Relaxed crystal structures

KLiP2O6 (P21/c), relaxed in r2SCAN+rVV10:
{"group": "P2_1/c", "cell": {"a": 13.53, "b": 5.476, "c": 15.296, "beta": 108.07}, "sites": [["K", "4e", 0.125, 0.1733, 0.3737], ["K", "4e", 0.3709, 0.1635, 0.6377], ["Li", "4e", 0.0729, 0.1813, 0.1426], ["Li", "4e", 0.429, 0.19, 0.8882], ["P", "4e", 0.1407, 0.6467, 0.5178], ["P", "4e", 0.1435, 0.6816, 0.1963], ["P", "4e", 0.3397, 0.6732, 0.4802], ["P", "4e", 0.3566, 0.6839, 0.8065], ["O", "4e", 0.0708, 0.6883, 0.4229], ["O", "4e", 0.0952, 0.5985, 0.7223], ["O", "4e", 0.109, 0.6645, 0.0849], ["O", "4e", 0.1231, 0.0635, 0.7277], ["O", "4e", 0.1542, 0.104, 0.0577], ["O", "4e", 0.2529, 0.7372, 0.0248], ["O", "4e", 0.2668, 0.719, 0.2174], ["O", "4e", 0.2977, 0.6795, 0.8836], ["O", "4e", 0.3316, 0.0945, 0.9609], ["O", "4e", 0.383, 0.0717, 0.2903], ["O", "4e", 0.4388, 0.6243, 0.3293], ["O", "4e", 0.4378, 0.7154, 0.0385]]}

KAlSi2O6 (I41/a), relaxed in r2SCAN+rVV10:
{"group": "I4_1/a", "origin": 2, "cell": {"a": 12.907, "c": 13.838}, "sites": [["K", "16f", 0.3677, 0.3624, 0.1094], ["Si", "16f", 0.0511, 0.3987, 0.1686], ["Al", "16f", 0.168, 0.6146, 0.1287], ["Si", "16f", 0.3972, 0.638, 0.0857], ["O", "16f", 0.1287, 0.3188, 0.1134], ["O", "16f", 0.0808, 0.5129, 0.134], ["O", "16f", 0.1462, 0.6899, 0.2317], ["O", "16f", 0.1324, 0.6947, 0.0334], ["O", "16f", 0.2969, 0.5728, 0.1195], ["O", "16f", 0.4874, 0.6201, 0.1674]]}

KSi2BO6 (I41/a), relaxed in r2SCAN+rVV10:
{"group": "I4_1/a", "origin": 2, "cell": {"a": 12.371, "c": 12.95}, "sites": [["K", "16f", 0.3702, 0.3643, 0.121], ["Si", "16f", 0.0613, 0.402, 0.1706], ["B", "16f", 0.1633, 0.6122, 0.129], ["Si", "16f", 0.383, 0.6408, 0.0835], ["O", "16f", 0.1342, 0.3167, 0.1052], ["O", "16f", 0.0899, 0.5199, 0.1304], ["O", "16f", 0.1476, 0.6772, 0.2226], ["O", "16f", 0.1316, 0.6811, 0.0424], ["O", "16f", 0.2765, 0.5761, 0.1204], ["O", "16f", 0.4778, 0.6137, 0.1681]]}

K3Be4(P3O10)(PO4)2 (C2), relaxed in r2SCAN+rVV10:
{"group": "C2", "cell": {"a": 19.691, "b": 4.861, "c": 8.289, "beta": 96.29}, "sites": [["K", "4c", 0.2591, 0.7, 0.2287], ["K", "2b", 0, 0.3203, 0.5], ["Be", "4c", 0.181, 0.2138, 0.3659], ["Be", "4c", 0.1077, 0.6934, 0.8403], ["P", "2a", 0, 0.4681, 0], ["P", "4c", 0.1611, 0.7135, 0.5273], ["P", "4c", 0.1309, 0.2145, 0.0253], ["O", "4c", 0.2638, 0.2026, 0.4019], ["O", "4c", 0.1727, 0.1118, 0.1751], ["O", "4c", 0.1152, 0.6204, 0.6556], ["O", "4c", 0.1501, 0.5188, 0.3806], ["O", "4c", 0.1252, 0.0095, 0.887], ["O", "4c", 0.1422, 0.0098, 0.4767], ["O", "4c", 0.1555, 0.4911, 0.9674], ["O", "4c", 0.0559, 0.2637, 0.0825], ["O", "4c", 0.0281, 0.6242, 0.8667]]}

K3Be4(P3O10)(PO4)2 (P21212), relaxed in r2SCAN+rVV10:
{"group": "P2_12_12", "cell": {"a": 19.849, "b": 4.871, "c": 8.483}, "sites": [["K", "4c", 0.2577, 0.3046, 0.2281], ["K", "2b", 0, 0.5, 0.6325], ["Be", "4c", 0.1766, 0.8127, 0.3988], ["Be", "4c", 0.1163, 0.2813, 0.8894], ["P", "2a", 0, 0, 1.0026], ["P", "4c", 0.1665, 0.3106, 0.5613], ["P", "4c", 0.1303, 0.8042, 0.0694], ["O", "4c", 0.2579, 0.806, 0.4049], ["O", "4c", 0.1626, 0.7033, 0.2175], ["O", "4c", 0.1291, 0.2137, 0.7095], ["O", "4c", 0.15, 0.1201, 0.4228], ["O", "4c", 0.1315, 0.5966, 0.9362], ["O", "4c", 0.1432, 0.6046, 0.5239], ["O", "4c", 0.158, 0.0777, 0.0102], ["O", "4c", 0.052, 0.86, 0.1182], ["O", "4c", 0.0354, 0.2171, 0.9091]]}

KB2PO6 (Cc), relaxed in r2SCAN+rVV10:
{"group": "Cc", "cell": {"a": 9.142, "b": 8.374, "c": 8.503, "beta": 123.72}, "sites": [["K", "4a", 0.483, 0.86, 0.119], ["B", "4a", 0.2378, 0.8474, 0.2893], ["B", "4a", 0.9747, 0.8315, 0.9643], ["P", "4a", 0.9337, 0.0889, 0.7438], ["O", "4a", 0.8767, 0.9128, 0.035], ["O", "4a", 0.1623, 0.8403, 0.1009], ["O", "4a", 0.9259, 0.9103, 0.7863], ["O", "4a", 0.1374, 0.8687, 0.3647], ["O", "4a", 0.4159, 0.8339, 0.4151], ["O", "4a", 0.3351, 0.6985, 0.7893]]}

KB2PO6 (Pna21), relaxed in r2SCAN+rVV10:
{"group": "Pna2_1", "cell": {"a": 8.625, "b": 8.316, "c": 7.269}, "sites": [["K", "4a", 0.4174, 0.1232, 0.483], ["B", "4a", 0.0871, 0.1043, 0.2398], ["B", "4a", 0.9258, 0.0962, 0.9665], ["P", "4a", 0.2315, 0.1468, 0.9219], ["O", "4a", 0.0609, 0.1568, 0.8567], ["O", "4a", 0.9496, 0.1288, 0.1579], ["O", "4a", 0.7845, 0.1761, 0.9015], ["O", "4a", 0.2246, 0.1064, 0.137], ["O", "4a", 0.0972, 0.0754, 0.4245], ["O", "4a", 0.3358, 0.0303, 0.8299]]}

KB2PO6 (Pna21), relaxed in r2SCAN+rVV10:
{"group": "Pna2_1", "cell": {"a": 8.108, "b": 7.29, "c": 8.591}, "sites": [["K", "4a", 0.3003, 0.1728, 0.483], ["B", "4a", 0.0913, 0.1167, 0.0996], ["B", "4a", 0.004, 0.0416, 0.8335], ["P", "4a", 0.3106, 0.142, 0.8915], ["O", "4a", 0.1725, 0.0781, 0.7769], ["O", "4a", 0.0695, 0.1132, 0.2547], ["O", "4a", 0.897, 0.2045, 0.7993], ["O", "4a", 0.2139, 0.2321, 0.0351], ["O", "4a", 0.9945, 0.9939, 0.5002], ["O", "4a", 0.4167, 0.9913, 0.9484]]}
